Relaxed structures: Pt(111) on WO3(010) (monoclinic tungsten trioxide structure)

The metal film is strained to fit the substrate, and the learned potential PET-MAD placed it. DFT then relaxed the substrate's upper half and the film's two nearest planes, with the rest of the film rigid.

The substrate's slab alone (96 O and 32 W atoms), relaxed in r2SCAN+rVV10:
128
Lattice="-10.4016 0 0 -0.4908 -10.6573 0 0 0 35.2618" pbc="T T F"
O -8.377 -10.39 5.506
O -5.122 -7.87 5.5
O -2.93 -5.062 5.506
O -10.078 -2.541 5.5
W -8.098 -10.426 7.167
W -5.316 -7.783 7.171
O -1.437 -6.628 7.172
O -6.818 -6.534 7.168
W -2.652 -5.098 7.167
W -10.271 -2.454 7.171
O -6.393 -1.299 7.172
O -1.372 -1.205 7.168
O -6.759 -9.203 7.331
O -1.313 -3.875 7.331
O -1.656 -9.302 7.449
O -6.612 -3.973 7.449
O -4.166 -9.261 7.634
O -4.087 -6.492 7.599
O -9.122 -3.933 7.634
O -9.043 -1.163 7.599
O -9.434 -9.123 7.674
O -3.988 -3.794 7.674
W -0.505 -8.024 7.947
W -5.461 -2.696 7.947
O -9.386 -6.577 7.955
W -8.034 -5.403 7.977
O -3.939 -1.248 7.955
W -2.587 -0.074 7.977
O -7.841 -10.633 9.489
O -5.745 -7.77 9.48
O -2.395 -5.304 9.489
O -0.299 -2.441 9.48
O -0.814 -7.94 9.642
O -7.598 -5.347 9.649
O -5.77 -2.612 9.642
O -2.152 -0.018 9.649
W -8.059 -10.465 11.204
O -9.368 -9.124 11.185
O -4.125 -9.114 11.218
W -5.416 -7.758 11.188
W -2.613 -5.136 11.204
O -9.081 -3.785 11.218
O -3.922 -3.795 11.185
W -10.371 -2.43 11.188
O -9.55 -6.483 11.272
O -4.259 -6.399 11.279
O -4.104 -1.154 11.272
O -9.214 -1.071 11.279
O -6.713 -9.351 11.624
O -1.267 -4.022 11.624
W -8.206 -5.394 11.748
W -2.76 -0.066 11.748
O -1.587 -9.434 11.836
W -0.435 -8.072 11.793
O -6.894 -6.754 11.801
O -1.736 -6.699 11.801
O -6.543 -4.106 11.836
W -5.391 -2.744 11.793
O -6.691 -1.37 11.801
O -1.448 -1.425 11.801
O -3.487 -10.547 13.436
O -10.335 -7.936 13.429
O -8.443 -5.219 13.436
O -4.888 -2.607 13.429
O -8.688 -10.547 13.567
O -5.134 -7.936 13.574
O -3.242 -5.219 13.567
O -10.089 -2.607 13.574
O -6.788 -9.435 15.168
W -5.636 -8.073 15.21
O -1.694 -6.754 15.2
O -6.937 -6.699 15.201
O -1.342 -4.106 15.168
W -0.19 -2.744 15.21
O -6.649 -1.425 15.2
O -1.491 -1.371 15.201
W -3.005 -5.395 15.254
W -7.961 -0.066 15.254
O -1.512 -9.351 15.377
O -6.468 -4.022 15.377
O -4.349 -6.483 15.731
O -9.46 -6.4 15.726
O -9.305 -1.155 15.731
O -4.014 -1.071 15.726
W -2.858 -10.465 15.799
O -9.326 -9.114 15.785
O -4.167 -9.124 15.818
W -10.617 -7.759 15.814
W -7.814 -5.136 15.799
O -9.123 -3.795 15.818
O -3.88 -3.786 15.785
W -5.171 -2.43 15.814
O -6.017 -7.942 17.361
O -2.397 -5.348 17.354
O -0.57 -2.613 17.361
O -7.353 -0.02 17.354
O -2.638 -10.632 17.512
O -0.548 -7.772 17.522
O -7.593 -5.303 17.512
O -5.504 -2.443 17.522
O -4.184 -6.581 19.048
W -2.834 -5.405 19.026
O -9.139 -1.252 19.048
W -7.789 -0.076 19.026
W -5.707 -8.026 19.055
W -0.261 -2.698 19.055
O -4.236 -9.127 19.326
O -9.191 -3.799 19.326
O -9.371 -9.265 19.367
O -9.288 -6.496 19.398
O -3.925 -3.936 19.367
O -3.841 -1.168 19.398
O -6.86 -9.301 19.555
O -1.414 -3.972 19.555
O -1.562 -9.204 19.678
O -6.517 -3.875 19.678
W -2.899 -10.429 19.835
W -10.518 -7.784 19.832
O -6.637 -6.628 19.831
O -1.617 -6.533 19.836
W -7.854 -5.1 19.835
W -5.072 -2.455 19.832
O -1.191 -1.299 19.831
O -6.572 -1.205 19.836
O -3.186 -10.397 21.495
O -10.317 -7.869 21.502
O -8.141 -5.068 21.495
O -4.871 -2.541 21.502

The strained film alone (60 Pt atoms), relaxed in r2SCAN+rVV10:
60
Lattice="-10.4016 0 0 -0.4908 -10.6573 0 0 0 35.2618" pbc="T T F"
Pt -7.95 -10.258 24.121
Pt -5.144 -9.548 24.121
Pt -2.337 -8.837 24.121
Pt -9.933 -8.127 24.121
Pt -7.126 -7.416 24.121
Pt -4.32 -6.706 24.121
Pt -1.513 -5.995 24.121
Pt -9.108 -5.285 24.121
Pt -6.302 -4.574 24.121
Pt -3.495 -3.864 24.121
Pt -0.689 -3.153 24.121
Pt -8.284 -2.443 24.121
Pt -5.477 -1.733 24.121
Pt -2.671 -1.022 24.121
Pt -10.266 -0.312 24.121
Pt -1.992 -10.474 26.242
Pt -9.587 -9.763 26.242
Pt -6.781 -9.053 26.242
Pt -3.974 -8.342 26.242
Pt -1.168 -7.632 26.242
Pt -8.763 -6.921 26.242
Pt -5.957 -6.211 26.242
Pt -3.15 -5.5 26.242
Pt -0.344 -4.79 26.242
Pt -7.939 -4.079 26.242
Pt -5.132 -3.369 26.242
Pt -2.326 -2.658 26.242
Pt -9.921 -1.948 26.242
Pt -7.114 -1.237 26.242
Pt -4.308 -0.527 26.242
Pt -3.618 -9.98 28.303
Pt -0.811 -9.27 28.303
Pt -8.406 -8.559 28.303
Pt -5.6 -7.849 28.303
Pt -2.794 -7.138 28.303
Pt -10.389 -6.428 28.303
Pt -7.582 -5.717 28.303
Pt -4.776 -5.007 28.303
Pt -1.969 -4.296 28.303
Pt -9.564 -3.586 28.303
Pt -6.758 -2.875 28.303
Pt -3.951 -2.165 28.303
Pt -1.145 -1.454 28.303
Pt -8.74 -0.744 28.303
Pt -5.933 -0.033 28.303
Pt -8.02 -10.217 30.57
Pt -5.214 -9.506 30.57
Pt -2.408 -8.796 30.57
Pt -10.003 -8.085 30.57
Pt -7.196 -7.375 30.57
Pt -4.39 -6.664 30.57
Pt -1.583 -5.954 30.57
Pt -9.178 -5.244 30.57
Pt -6.372 -4.533 30.57
Pt -3.565 -3.822 30.57
Pt -0.759 -3.112 30.57
Pt -8.354 -2.402 30.57
Pt -5.548 -1.691 30.57
Pt -2.741 -0.981 30.57
Pt -10.336 -0.27 30.57
